Relaxed structures: LaCuIn3

In LaCuIn3, every La atom was replaced by Sr, Y or Lu. Each began in the structure of LaCuIn3, and the atoms and the lattice relaxed within its symmetry.

LaCuIn3 (I4mm), relaxed in PBEsol (our DFT code):
{"group": "I4mm", "cell": {"a": 4.515, "c": 11.387}, "sites": [["Cu", "2a", 0, 0, 0.6287], ["In", "2a", 0, 0, 0.4103], ["In", "4b", 0, 0.5, 0.2421], ["La", "2a", 0, 0, 0.0009]]}

LaCuIn3 (I4mm), relaxed in LDA (GPAW):
{"group": "I4mm", "cell": {"a": 4.466, "c": 11.209}, "sites": [["Cu", "2a", 0, 0, 0.6292], ["In", "2a", 0, 0, 0.4098], ["In", "4b", 0, 0.5, 0.2422], ["La", "2a", 0, 0, 0.0008]]}

LaCuIn3 (I4mm), relaxed in r2SCAN+SOC (our DFT code):
{"group": "I4mm", "cell": {"a": 4.556, "c": 11.515}, "sites": [["Cu", "2a", 0, 0, 0.6285], ["In", "2a", 0, 0, 0.4101], ["In", "4b", 0, 0.5, 0.2422], ["La", "2a", 0, 0, 0.0013]]}

LaCuIn3 (I4mm), relaxed in WC (SIESTA):
{"group": "I4mm", "cell": {"a": 4.505, "c": 11.565}, "sites": [["Cu", "2a", 0, 0, 0.6251], ["In", "2a", 0, 0, 0.409], ["In", "4b", 0, 0.5, 0.2426], ["La", "2a", 0, 0, 0.0049]]}

SrCuIn3 (I4mm), relaxed in r2SCAN+SOC (our DFT code):
{"group": "I4mm", "cell": {"a": 4.573, "c": 11.87}, "sites": [["Cu", "2a", 0, 0, 0.6244], ["In", "2a", 0, 0, 0.4074], ["In", "4b", 0, 0.5, 0.2421], ["Sr", "2a", 0, 0, 0.0081]]}

SrCuIn3 (I4mm), relaxed in WC (SIESTA):
{"group": "I4mm", "cell": {"a": 4.538, "c": 11.884}, "sites": [["Cu", "2a", 0, 0, 0.6226], ["In", "2a", 0, 0, 0.4073], ["In", "4b", 0, 0.5, 0.2422], ["Sr", "2a", 0, 0, 0.0099]]}

YCuIn3 (I4mm), relaxed in PBEsol (our DFT code):
{"group": "I4mm", "cell": {"a": 4.329, "c": 11.769}, "sites": [["Cu", "2a", 0, 0, 0.6181], ["In", "2a", 0, 0, 0.4103], ["In", "4b", 0, 0.5, 0.2412], ["Y", "2a", 0, 0, 0.0135]]}

YCuIn3 (I4mm), relaxed in LDA (GPAW):
{"group": "I4mm", "cell": {"a": 4.274, "c": 11.586}, "sites": [["Cu", "2a", 0, 0, 0.6186], ["In", "2a", 0, 0, 0.4103], ["In", "4b", 0, 0.5, 0.2414], ["Y", "2a", 0, 0, 0.0126]]}

YCuIn3 (I4mm), relaxed in r2SCAN+SOC (our DFT code):
{"group": "I4mm", "cell": {"a": 4.363, "c": 11.861}, "sites": [["Cu", "2a", 0, 0, 0.618], ["In", "2a", 0, 0, 0.4101], ["In", "4b", 0, 0.5, 0.2411], ["Y", "2a", 0, 0, 0.0139]]}

YCuIn3 (I4mm), relaxed in WC (SIESTA):
{"group": "I4mm", "cell": {"a": 4.331, "c": 11.877}, "sites": [["Cu", "2a", 0, 0, 0.6163], ["In", "2a", 0, 0, 0.4096], ["In", "4b", 0, 0.5, 0.2412], ["Y", "2a", 0, 0, 0.0159]]}

LuCuIn3 (I4mm), unstable to distortion according to a learned potential, relaxed in PBEsol (our DFT code):
{"group": "I4mm", "cell": {"a": 4.268, "c": 11.938}, "sites": [["Cu", "2a", 0, 0, 0.6137], ["In", "2a", 0, 0, 0.4094], ["In", "4b", 0, 0.5, 0.24], ["Lu", "2a", 0, 0, 0.0211]]}

LuCuIn3 (I4mm), unstable to distortion according to a learned potential, relaxed in r2SCAN+SOC (our DFT code):
{"group": "I4mm", "cell": {"a": 4.298, "c": 11.994}, "sites": [["Cu", "2a", 0, 0, 0.6138], ["In", "2a", 0, 0, 0.4094], ["In", "4b", 0, 0.5, 0.2399], ["Lu", "2a", 0, 0, 0.0213]]}

LuCuIn3 (I4mm), unstable to distortion according to a learned potential, relaxed in WC (SIESTA):
{"group": "I4mm", "cell": {"a": 4.272, "c": 12.066}, "sites": [["Cu", "2a", 0, 0, 0.6119], ["In", "2a", 0, 0, 0.4087], ["In", "4b", 0, 0.5, 0.2399], ["Lu", "2a", 0, 0, 0.0239]]}

SrCuIn3 (I4mm), held on the lattice of LaCuIn3, relaxed in r2SCAN (our DFT code):
{"group": "I4mm", "cell": {"a": 4.559, "c": 11.515}, "sites": [["Cu", "2a", 0, 0, 0.6269], ["In", "2a", 0, 0, 0.4077], ["In", "4b", 0, 0.5, 0.242], ["Sr", "2a", 0, 0, 0.0056]]}

SrCuIn3 (I4mm), held on the lattice of LaCuIn3, relaxed in PBEsol (our DFT code):
{"group": "I4mm", "cell": {"a": 4.515, "c": 11.387}, "sites": [["Cu", "2a", 0, 0, 0.6271], ["In", "2a", 0, 0, 0.4081], ["In", "4b", 0, 0.5, 0.2419], ["Sr", "2a", 0, 0, 0.0052]]}

SrCuIn3 (I4mm), held on the lattice of LaCuIn3, relaxed in r2SCAN+SOC (our DFT code):
{"group": "I4mm", "cell": {"a": 4.555, "c": 11.519}, "sites": [["Cu", "2a", 0, 0, 0.6267], ["In", "2a", 0, 0, 0.4076], ["In", "4b", 0, 0.5, 0.2421], ["Sr", "2a", 0, 0, 0.0057]]}

SrCuIn3 (I4mm), held on the lattice of LaCuIn3, relaxed in WC (SIESTA):
{"group": "I4mm", "cell": {"a": 4.506, "c": 11.56}, "sites": [["Cu", "2a", 0, 0, 0.6245], ["In", "2a", 0, 0, 0.4075], ["In", "4b", 0, 0.5, 0.2424], ["Sr", "2a", 0, 0, 0.0074]]}
